Relaxed surfaces of NdIrOs3Sb12 (R-3)

Miller indices refer to the conventional cell with roughly a = 13.2 Å, c = 8.1 Å. A slab's termination, or an adsorbate's site, needn't be the most stable one. Unless it was free, the lattice is the bulk crystal's, which may come from another functional.

A (02-21) slab (3 Ir, 3 Nd, 9 Os and 36 Sb atoms), relaxed in r2SCAN with the first 17 atoms held:
51
Lattice="9.3543 0 0 -0.0233 9.3543 0 0 0 28.112" pbc="T T F"
Sb 7.889 3.193 12.437
Nd 4.701 4.642 12.447
Sb 7.869 6.108 12.443
Sb 1.532 3.176 12.45
Sb 1.512 6.091 12.456
Sb 4.702 1.454 13.896
Sb 4.7 7.811 13.912
Sb 7.921 9.306 13.939
Sb 1.481 9.312 13.952
Os 2.374 2.298 14.785
Ir 7.051 2.298 14.785
Os 2.362 6.975 14.785
Os 7.039 6.975 14.785
Sb 3.243 4.638 15.619
Sb 6.157 4.644 15.632
Sb 0.045 3.142 15.675
Sb 0.024 6.139 15.658
Sb 6.234 1.453 7.625
Sb 3.261 1.312 7.698
Sb 3.133 7.736 7.663
Sb 6.111 7.803 7.687
Nd 8.977 9.189 8.276
Sb 0.023 6.117 9.033
Sb 0.034 3.253 9.383
Sb 3.343 4.638 9.408
Sb 6.094 4.653 9.458
Os 2.34 2.285 10.003
Os 7.078 2.296 10.045
Ir 2.361 6.97 10.121
Os 7.036 7.001 10.085
Sb 4.703 1.453 10.901
Sb 4.697 7.85 10.928
Sb 1.476 9.316 10.95
Sb 7.832 9.321 11.065
Sb 3.248 1.445 17.096
Sb 6.22 1.403 17.11
Sb 6.221 7.847 17.102
Sb 3.264 7.865 17.068
Nd 0.143 9.278 17.091
Sb 0.046 3.143 18.704
Sb 3.276 4.629 18.661
Sb 6.156 4.626 18.677
Sb 0.026 6.112 18.709
Ir 2.415 7.054 19.312
Os 2.426 2.216 19.361
Os 7.028 2.218 19.364
Os 7.002 7.04 19.365
Sb 7.979 9.302 20.111
Sb 1.443 9.304 20.157
Sb 4.728 1.493 20.26
Sb 4.714 7.792 20.276

A (02-21) slab (3 Ir, 3 Nd, 9 Os and 36 Sb atoms), relaxed in r2SCAN with the first 22 atoms held:
51
Lattice="9.3543 0 0 -0.0233 9.3543 0 0 0 29.5455" pbc="T T F"
Sb 3.192 1.442 12.424
Sb 6.189 1.426 12.437
Sb 3.189 7.882 12.418
Sb 6.186 7.865 12.431
Nd 0 9.331 12.428
Sb 0.023 3.145 13.893
Sb 3.244 4.641 13.92
Sb 6.158 4.646 13.932
Sb 0.002 6.142 13.877
Os 2.362 2.309 14.766
Os 7.039 2.309 14.766
Ir 2.35 6.987 14.766
Os 7.027 6.987 14.766
Sb 4.701 1.474 15.639
Sb 1.457 9.333 15.612
Sb 7.897 9.327 15.6
Sb 4.699 7.831 15.656
Sb 1.532 3.176 17.108
Sb 7.889 3.193 17.095
Nd 4.701 4.642 17.105
Sb 1.512 6.091 17.114
Sb 7.869 6.108 17.101
Sb 2.189 4.662 8.504
Sb 4.773 1.455 9.26
Sb 4.757 7.877 9.295
Sb 1.508 9.351 9.363
Sb 8.047 9.35 9.361
Os 2.455 2.427 10.028
Os 2.437 6.905 10.027
Ir 7.077 2.239 10.228
Os 7.065 7.099 10.206
Sb 6.282 4.675 10.836
Sb 0.067 3.186 10.89
Sb 0.049 6.149 10.872
Sb 3.466 4.668 11.066
Sb 1.563 9.292 18.469
Sb 4.733 1.422 18.614
Sb 4.663 7.806 18.609
Sb 7.915 9.334 18.59
Ir 7.082 2.358 19.34
Os 2.372 2.228 19.504
Os 2.303 6.949 19.488
Os 7.023 7.034 19.547
Sb 3.296 4.597 20.089
Sb 6.068 4.644 20.203
Sb 9.32 6.039 20.253
Sb -0.006 3.094 20.461
Nd 0.434 9.291 21.226
Sb 5.947 8.519 21.575
Sb 3.642 1.245 21.691
Sb 3.154 7.689 21.957

A (11-20) slab (2 Ir, 2 Nd, 6 Os and 24 Sb atoms), relaxed in r2SCAN with the first 12 atoms held:
34
Lattice="8.0943 0 0 2.7161 7.6536 0 0 0 27.7155" pbc="T T F"
Ir 4.047 0 12.123
Os 1.358 3.827 12.123
Nd 5.405 3.827 12.123
Sb 6.405 0.632 13.153
Sb 2.732 5.821 13.156
Sb 2.722 1.939 13.349
Sb 8.079 3.924 14.366
Sb 6.407 6.311 14.379
Os 6.75 1.913 15.426
Sb 4.417 3.132 15.399
Os 4.061 5.74 15.426
Sb 0.988 0.695 15.454
Sb 0.915 2.408 7.749
Sb 2.581 0.04 7.757
Sb 9.9 7.011 8.832
Os 6.761 1.89 8.992
Sb 6.216 4.396 8.997
Os 4.046 5.752 8.998
Sb 4.342 1.292 9.799
Sb 2.667 3.679 9.817
Sb 8.074 5.703 10.818
Sb 8.112 1.833 11.118
Sb 4.418 7.057 11.121
Sb 9.795 5.117 16.387
Sb 8.096 7.577 16.447
Sb 2.642 1.86 17.701
Sb 5.403 5.632 17.747
Sb 7.08 3.16 17.757
Nd 2.645 7.435 18.293
Ir 9.463 3.972 18.623
Os 6.966 7.643 18.708
Sb 5.344 2.071 19.895
Sb 3.621 4.547 19.889
Sb 8.09 5.719 19.887

A (10-11) slab (2 Ir, 2 Nd, 6 Os and 24 Sb atoms), relaxed in r2SCAN with the first 12 atoms held:
34
Lattice="8.0943 0 0 -2.6891 7.6346 0 0 0 27.7303" pbc="T T F"
Sb -1.66 6.966 12.249
Ir 1.385 1.956 12.28
Sb 1.741 4.581 12.31
Os 4.088 5.774 12.28
Sb 3.743 1.382 13.343
Sb 5.416 3.768 13.348
Sb 0.069 5.767 14.383
Sb 0.06 1.867 14.572
Sb 3.731 7.057 14.551
Os 4.088 0.057 15.591
Os -1.304 3.874 15.591
Nd 2.743 3.874 15.591
Sb 5.408 1.972 7.829
Sb 1.038 3.259 7.81
Sb 2.804 5.709 7.809
Os 4.243 0.072 9.034
Os -1.268 3.693 9.016
Nd 5.169 7.619 9.374
Sb 2.677 2.035 9.935
Sb 4.416 4.447 9.981
Sb -0.024 5.815 9.986
Sb 5.376 0.134 11.289
Sb 7.127 2.558 11.251
Sb 1.766 0.665 16.608
Sb 5.482 5.89 16.569
Sb 5.398 1.994 16.88
Sb -0.01 4.013 17.917
Sb 1.661 6.397 17.889
Sb 3.551 3.283 18.729
Ir 4.086 5.809 18.664
Os 1.37 1.932 18.756
Sb 7.205 0.716 18.884
Sb -1.787 5.226 19.952
Sb -0.109 7.586 19.976

A (13-41) slab (4 Ir, 4 Nd, 12 Os and 48 Sb atoms), relaxed in r2SCAN with the first 23 atoms held:
68
Lattice="9.3543 0 0 4.6305 14.8015 0 0 0 27.5403" pbc="T T F"
Sb 4.656 8.341 11.647
Sb 7.822 13.215 11.74
Sb 10.82 13.195 11.747
Sb 9.355 3.354 11.844
Ir 7.004 8.86 12.758
Os 11.681 8.86 12.758
Sb 4.653 14.367 13.672
Sb 3.189 4.525 13.769
Sb 6.186 4.505 13.776
Sb 9.352 9.38 13.869
Sb 3.244 0.975 14.169
Sb 6.158 0.977 14.183
Nd 9.354 5.897 14.236
Os 6.992 13.298 14.236
Os 11.67 13.298 14.236
Sb 6.111 10.819 14.302
Sb 12.55 10.817 14.288
Sb 9.356 2.414 14.603
Sb 3.169 7.289 14.695
Sb 6.166 7.269 14.703
Sb 9.332 12.229 14.8
Ir 2.35 2.934 15.714
Os 7.027 2.934 15.714
Sb 1.467 1.516 7.734
Sb 7.825 1.465 7.712
Sb 9.332 11.391 7.86
Sb 7.9 7.906 8.406
Sb 10.775 7.902 8.412
Sb 6.061 12.784 8.432
Sb 12.599 12.802 8.362
Os 7.027 10.38 8.46
Os 11.641 10.383 8.456
Sb 9.322 14.251 8.484
Sb 1.478 4.345 8.731
Sb 7.876 4.32 8.717
Nd 4.715 2.517 8.762
Sb 4.658 9.522 8.936
Os 2.363 0.015 9.768
Ir 11.649 14.799 9.815
Sb 9.378 0.563 10.837
Sb 4.677 5.486 10.882
Sb 7.865 10.443 10.856
Sb 10.821 10.419 10.857
Os 2.354 4.436 11.227
Os 6.994 4.425 11.215
Sb 7.896 6.911 11.171
Sb 10.806 6.921 11.189
Sb 3.163 1.924 11.388
Sb 6.189 1.917 11.411
Nd 4.605 11.994 11.425
Sb 6.154 13.485 16.735
Sb 12.555 13.506 16.712
Sb 9.355 8.439 16.761
Nd 9.363 14.736 16.834
Sb 4.696 3.408 16.956
Sb 10.748 4.937 17.145
Sb 7.959 4.95 17.09
Os 2.366 7.323 17.081
Os 6.993 7.331 17.081
Sb 3.246 9.792 17.124
Sb 6.132 9.824 17.16
Sb 4.68 6.309 17.675
Sb 9.345 11.382 17.69
Sb 1.551 1.464 17.82
Sb 7.88 1.462 17.803
Ir 11.801 11.828 18.44
Os 6.907 11.855 18.499
Sb 4.666 11.9 19.641
